Relaxed structures from a DFT study of these cases:
- MoOCl4 adsorbed on a full inhibitor layer of pyridine (bound by pyridine → C5H4N* + ½ H2; 4.5 per nm²) on bare TiN(100)
- the reaction MoOCl4 → MoOCl3* + Cl* at a full inhibitor layer of pyridine (bound by pyridine → C5H4N* + ½ H2; 4.5 per nm²) on bare TiN(100)
- MoOCl4 adsorbed on a full inhibitor layer of pyridine (bound by pyridine → C5H4N* + ½ H2; 4.5 per nm²), less one molecule per cell, on bare TiN(100)
- the reaction MoOCl4 → MoOCl3* + Cl* at a full inhibitor layer of pyridine (bound by pyridine → C5H4N* + ½ H2; 4.5 per nm²), less one molecule per cell, on bare TiN(100)

They can include metastable forms and reference structures, such as a clean host or a free molecule. Learned potentials proposed many of the starting structures, and made any amorphous part.

A slab (C35Cl4H28MoN87OTi80), relaxed in r2SCAN+rVV10 with the first 80 atoms held:
236
Lattice="13.3585 0 0 0 13.3585 0 0 0 27.5" pbc="T T F"
N 0 0 6
N 6.679 0 6
Ti 4.676 0.668 6
Ti 11.355 0.668 6
N 2.672 1.336 6
N 9.351 1.336 6
Ti 0.668 2.004 6
Ti 7.347 2.004 6
N 5.343 2.672 6
N 12.023 2.672 6
Ti 3.34 3.34 6
Ti 10.019 3.34 6
N 1.336 4.008 6
N 8.015 4.008 6
Ti 6.011 4.676 6
Ti 12.691 4.676 6
N 4.008 5.343 6
N 10.687 5.343 6
Ti 2.004 6.011 6
Ti 8.683 6.011 6
N 0 6.679 6
N 6.679 6.679 6
Ti 4.676 7.347 6
Ti 11.355 7.347 6
N 2.672 8.015 6
N 9.351 8.015 6
Ti 0.668 8.683 6
Ti 7.347 8.683 6
N 5.343 9.351 6
N 12.023 9.351 6
Ti 3.34 10.019 6
Ti 10.019 10.019 6
N 1.336 10.687 6
N 8.015 10.687 6
Ti 6.011 11.355 6
Ti 12.691 11.355 6
N 4.008 12.023 6
N 10.687 12.023 6
Ti 2.004 12.691 6
Ti 8.683 12.691 6
Ti 0 0 8.112
Ti 6.679 0 8.112
N 4.676 0.668 8.112
N 11.355 0.668 8.112
Ti 2.672 1.336 8.112
Ti 9.351 1.336 8.112
N 0.668 2.004 8.112
N 7.347 2.004 8.112
Ti 5.343 2.672 8.112
Ti 12.023 2.672 8.112
N 3.34 3.34 8.112
N 10.019 3.34 8.112
Ti 1.336 4.008 8.112
Ti 8.015 4.008 8.112
N 6.011 4.676 8.112
N 12.691 4.676 8.112
Ti 4.008 5.343 8.112
Ti 10.687 5.343 8.112
N 2.004 6.011 8.112
N 8.683 6.011 8.112
Ti 0 6.679 8.112
Ti 6.679 6.679 8.112
N 4.676 7.347 8.112
N 11.355 7.347 8.112
Ti 2.672 8.015 8.112
Ti 9.351 8.015 8.112
N 0.668 8.683 8.112
N 7.347 8.683 8.112
Ti 5.343 9.351 8.112
Ti 12.023 9.351 8.112
N 3.34 10.019 8.112
N 10.019 10.019 8.112
Ti 1.336 10.687 8.112
Ti 8.015 10.687 8.112
N 6.011 11.355 8.112
N 12.691 11.355 8.112
Ti 4.008 12.023 8.112
Ti 10.687 12.023 8.112
N 2.004 12.691 8.112
N 8.683 12.691 8.112
N 0 0.003 10.248
Ti 4.682 0.658 10.246
Ti 11.371 0.668 10.221
N 2.676 1.339 10.249
N 9.35 1.331 10.243
Ti 0.66 1.997 10.249
Ti 7.326 2.003 10.215
N 12.03 2.677 10.241
Ti 10.032 3.345 10.22
N 8.017 4.013 10.23
Ti 6 4.677 10.247
Ti 12.722 4.676 10.223
N 10.688 5.347 10.238
Ti 8.654 6.042 10.215
N 0.003 6.675 10.244
Ti 4.676 7.326 10.248
Ti 11.354 7.345 10.228
Ti 0.678 8.647 10.192
N 12.013 9.355 10.229
Ti 3.366 10.014 10.244
Ti 9.98 10.04 10.219
N 1.338 10.691 10.228
Ti 12.663 11.38 10.206
N 10.679 12.032 10.243
Ti 2.01 12.724 10.226
Ti 8.676 12.665 10.238
N 5.337 2.671 10.266
Ti 3.336 3.329 10.26
N 1.34 3.999 10.275
N 4.002 5.333 10.281
Ti 2.005 6.001 10.251
N 6.672 6.675 10.269
N 2.677 8.01 10.255
N 9.347 8.028 10.253
Ti 7.33 8.684 10.276
N 5.341 9.346 10.287
N 7.998 10.678 10.271
Ti 6.017 11.359 10.264
N 4.01 12.02 10.268
N 6.683 13.354 10.252
N 4.697 0.668 12.239
Ti 9.359 1.337 12.228
N 7.397 2.037 12.247
Ti 10.693 5.358 12.224
N 8.734 6.043 12.243
N 0.625 8.736 12.198
Ti 12.024 9.351 12.205
Ti 1.335 10.693 12.195
N 11.343 0.701 12.293
N 0.685 1.967 12.317
Ti 8.049 3.985 12.318
N 5.993 4.645 12.301
N 12.675 4.719 12.276
N 2.004 5.99 12.308
N 4.667 7.333 12.325
N 7.313 8.634 12.323
N 10.052 10.048 12.271
N 12.705 11.315 12.253
N 1.961 12.668 12.292
Ti 6.7 0 12.428
Ti 2.666 1.333 12.421
Ti 5.356 2.662 12.404
Ti 12.007 2.668 12.405
N 3.332 3.32 12.411
N 10.027 3.342 12.38
Ti 1.307 3.995 12.418
Ti 0.008 6.679 12.415
N 11.355 7.356 12.404
Ti 2.639 8.026 12.372
Ti 9.374 8.04 12.376
Ti 5.297 9.321 12.379
N 3.309 10.026 12.381
N 6.007 11.354 12.444
Ti 4 12.028 12.402
Ti 10.681 12.023 12.42
N 8.688 12.692 12.412
Ti 13.339 13.339 12.376
Ti 3.988 5.349 12.472
Ti 6.714 6.637 12.485
Ti 7.991 10.672 12.46
N 7.985 4.605 14.34
N 1.785 8.047 14.35
C 3.108 0.658 14.432
C 6.596 0.856 14.434
C 12.662 3.03 14.445
C 0.688 7.285 14.436
N 9.17 8.766 14.437
N 12.703 12.887 14.439
N 5.885 2.024 14.465
N 0.48 3.725 14.501
C 7.327 5.798 14.466
C 8.349 9.861 14.482
C 11.463 12.308 14.453
N 3.658 12.766 14.461
Cl 3.963 5.539 14.817
H 2.593 9.909 14.855
H 9.12 3.085 15.148
Cl 5.057 8.897 15.055
C 2.056 9.06 15.272
C 8.618 4.023 15.363
H 10.314 7.366 15.426
H 1.003 0.171 15.476
C 7.251 0.451 15.6
C 2.961 1.352 15.633
H 11.12 2.094 15.607
H 2.567 2.36 15.611
C 5.747 2.713 15.604
C 12.022 2.699 15.641
H 5.171 3.63 15.55
H 1.868 4.742 15.646
C 13.239 7.361 15.602
C 9.658 8.22 15.555
H 4.476 11.228 15.572
C 4.021 12.211 15.626
H 7.881 12.928 15.568
C 0.035 13.058 15.571
C 0.954 4.16 15.676
C 7.268 6.349 15.741
H 12.388 6.694 15.691
C 7.884 10.263 15.737
H 9.957 11.462 15.713
C 10.936 11.919 15.685
H 7.135 11.043 15.795
H 6.737 7.275 15.896
C 1.222 9.187 16.417
C 8.618 4.573 16.631
C 0.125 8.308 16.56
C 3.321 0.776 16.843
C 7.112 1.161 16.788
C 6.323 2.301 16.795
C 7.9 5.744 16.821
C 9.317 8.68 16.816
C 12.912 12.665 16.809
C 3.849 12.852 16.843
C 12.531 3.114 16.866
C 0.326 3.883 16.882
C 8.359 9.68 16.906
C 11.653 12.086 16.866
Mo 3.466 8.438 16.958
H 1.247 10.099 16.996
H 9.141 4.077 17.439
H 12.822 8.422 17.412
H 7.617 0.831 17.69
H 6.179 2.898 17.686
H 9.738 8.209 17.695
O 3.539 9.9 17.731
H 0.16 12.82 17.692
H 3.203 1.327 17.771
H 12.03 2.849 17.792
H 0.751 4.27 17.798
H 7.83 6.202 17.801
H 11.233 11.761 17.812
H 4.144 12.347 17.752
H 7.985 10 17.872
Cl 2.315 6.684 17.987
Cl 5.371 7.512 18.037

A slab (C35Cl4H28MoN87OTi80), relaxed in r2SCAN+rVV10 with the first 80 atoms held:
236
Lattice="13.3585 0 0 0 13.3585 0 0 0 27.5" pbc="T T F"
N 0 0 6
N 6.679 0 6
Ti 4.676 0.668 6
Ti 11.355 0.668 6
N 2.672 1.336 6
N 9.351 1.336 6
Ti 0.668 2.004 6
Ti 7.347 2.004 6
N 5.343 2.672 6
N 12.023 2.672 6
Ti 3.34 3.34 6
Ti 10.019 3.34 6
N 1.336 4.008 6
N 8.015 4.008 6
Ti 6.011 4.676 6
Ti 12.691 4.676 6
N 4.008 5.343 6
N 10.687 5.343 6
Ti 2.004 6.011 6
Ti 8.683 6.011 6
N 0 6.679 6
N 6.679 6.679 6
Ti 4.676 7.347 6
Ti 11.355 7.347 6
N 2.672 8.015 6
N 9.351 8.015 6
Ti 0.668 8.683 6
Ti 7.347 8.683 6
N 5.343 9.351 6
N 12.023 9.351 6
Ti 3.34 10.019 6
Ti 10.019 10.019 6
N 1.336 10.687 6
N 8.015 10.687 6
Ti 6.011 11.355 6
Ti 12.691 11.355 6
N 4.008 12.023 6
N 10.687 12.023 6
Ti 2.004 12.691 6
Ti 8.683 12.691 6
Ti 0 0 8.112
Ti 6.679 0 8.112
N 4.676 0.668 8.112
N 11.355 0.668 8.112
Ti 2.672 1.336 8.112
Ti 9.351 1.336 8.112
N 0.668 2.004 8.112
N 7.347 2.004 8.112
Ti 5.343 2.672 8.112
Ti 12.023 2.672 8.112
N 3.34 3.34 8.112
N 10.019 3.34 8.112
Ti 1.336 4.008 8.112
Ti 8.015 4.008 8.112
N 6.011 4.676 8.112
N 12.691 4.676 8.112
Ti 4.008 5.343 8.112
Ti 10.687 5.343 8.112
N 2.004 6.011 8.112
N 8.683 6.011 8.112
Ti 0 6.679 8.112
Ti 6.679 6.679 8.112
N 4.676 7.347 8.112
N 11.355 7.347 8.112
Ti 2.672 8.015 8.112
Ti 9.351 8.015 8.112
N 0.668 8.683 8.112
N 7.347 8.683 8.112
Ti 5.343 9.351 8.112
Ti 12.023 9.351 8.112
N 3.34 10.019 8.112
N 10.019 10.019 8.112
Ti 1.336 10.687 8.112
Ti 8.015 10.687 8.112
N 6.011 11.355 8.112
N 12.691 11.355 8.112
Ti 4.008 12.023 8.112
Ti 10.687 12.023 8.112
N 2.004 12.691 8.112
N 8.683 12.691 8.112
N 0 0.003 10.248
Ti 4.683 0.658 10.245
Ti 11.371 0.668 10.221
N 2.676 1.339 10.249
N 9.351 1.331 10.243
Ti 0.659 1.997 10.248
Ti 7.327 2.005 10.216
N 12.03 2.677 10.241
Ti 10.032 3.345 10.221
N 8.017 4.013 10.231
Ti 6 4.677 10.247
Ti 12.721 4.676 10.223
N 10.688 5.347 10.239
Ti 8.654 6.041 10.215
N 0.004 6.675 10.243
Ti 4.675 7.326 10.249
Ti 11.354 7.345 10.228
Ti 0.678 8.647 10.192
N 12.013 9.355 10.229
Ti 3.366 10.014 10.243
Ti 9.98 10.039 10.219
N 1.337 10.691 10.228
Ti 12.663 11.38 10.206
N 10.679 12.032 10.243
Ti 2.009 12.723 10.226
Ti 8.677 12.665 10.238
N 5.337 2.671 10.266
Ti 3.337 3.33 10.259
N 1.34 3.999 10.274
N 4.002 5.333 10.28
Ti 2.005 6.001 10.25
N 6.672 6.675 10.269
N 2.677 8.01 10.256
N 9.347 8.028 10.252
Ti 7.329 8.684 10.275
N 5.341 9.346 10.287
N 7.999 10.678 10.271
Ti 6.017 11.358 10.263
N 4.01 12.02 10.269
N 6.683 13.355 10.251
N 4.698 0.668 12.238
Ti 9.359 1.338 12.228
N 7.397 2.038 12.246
Ti 10.694 5.358 12.224
N 8.733 6.044 12.243
N 0.625 8.735 12.199
Ti 12.024 9.35 12.205
Ti 1.335 10.693 12.195
N 11.343 0.701 12.294
N 0.684 1.968 12.318
Ti 8.051 3.989 12.321
N 5.993 4.644 12.299
N 12.675 4.718 12.276
N 2.005 5.99 12.308
N 4.667 7.333 12.327
N 7.312 8.635 12.322
N 10.051 10.047 12.272
N 12.705 11.315 12.253
N 1.961 12.667 12.293
Ti 2.663 1.334 12.417
Ti 5.359 2.66 12.405
Ti 12.008 2.668 12.405
N 3.332 3.319 12.408
N 10.027 3.343 12.381
Ti 1.307 3.996 12.417
Ti 0.009 6.678 12.415
N 11.356 7.355 12.403
Ti 2.639 8.027 12.374
Ti 9.372 8.037 12.375
Ti 5.296 9.324 12.378
N 3.308 10.027 12.38
N 6.007 11.354 12.442
Ti 4 12.031 12.403
Ti 10.68 12.023 12.42
N 8.689 12.691 12.411
Ti 13.338 13.339 12.376
Ti 6.701 13.355 12.422
Ti 3.987 5.346 12.473
Ti 6.71 6.638 12.483
Ti 7.993 10.67 12.462
N 7.986 4.615 14.344
C 3.103 0.666 14.427
C 6.61 0.848 14.425
C 12.662 3.033 14.446
C 0.689 7.276 14.438
N 1.778 8.048 14.353
N 9.165 8.753 14.435
N 12.702 12.886 14.44
N 5.892 2.011 14.472
N 0.48 3.73 14.501
C 7.31 5.796 14.468
C 8.351 9.853 14.484
C 11.464 12.305 14.454
N 3.664 12.78 14.463
Cl 3.97 5.517 14.814
H 2.56 9.92 14.859
Cl 5.043 8.917 15.058
H 9.132 3.107 15.159
C 2.039 9.062 15.277
C 8.61 4.033 15.373
H 10.289 7.33 15.416
H 1.002 0.171 15.477
H 7.92 12.918 15.525
C 7.283 0.434 15.577
C 2.95 1.368 15.623
H 11.122 2.099 15.611
H 2.541 2.37 15.592
C 5.759 2.683 15.623
C 12.021 2.707 15.643
H 5.177 3.597 15.586
H 1.864 4.755 15.644
C 13.246 7.333 15.611
C 9.64 8.19 15.55
H 4.509 11.264 15.584
C 4.043 12.242 15.631
C 0.035 13.057 15.572
C 0.951 4.172 15.675
C 7.21 6.331 15.748
H 12.405 6.655 15.7
C 7.888 10.251 15.741
H 9.961 11.451 15.714
C 10.938 11.913 15.686
H 7.148 11.039 15.804
H 6.659 7.244 15.903
C 1.206 9.176 16.425
C 8.576 4.571 16.646
C 0.127 8.275 16.574
C 3.322 0.808 16.836
C 7.149 1.128 16.775
C 6.349 2.258 16.804
C 7.83 5.725 16.835
C 9.296 8.641 16.813
C 12.912 12.663 16.81
C 3.872 12.893 16.843
C 12.527 3.13 16.867
C 0.321 3.901 16.881
C 8.351 9.652 16.907
C 11.655 12.08 16.867
Mo 3.471 8.493 16.969
H 1.212 10.091 17
H 12.831 8.373 17.433
H 9.091 4.076 17.459
H 7.667 0.791 17.668
H 6.205 2.84 17.705
H 9.703 8.155 17.69
O 3.498 9.969 17.719
H 0.161 12.818 17.693
H 3.199 1.364 17.76
H 12.024 2.87 17.793
H 0.743 4.296 17.796
H 7.728 6.17 17.818
H 11.236 11.752 17.813
H 4.183 12.402 17.754
H 7.975 9.967 17.874
Cl 2.383 6.693 17.984
Cl 5.413 7.672 18.078
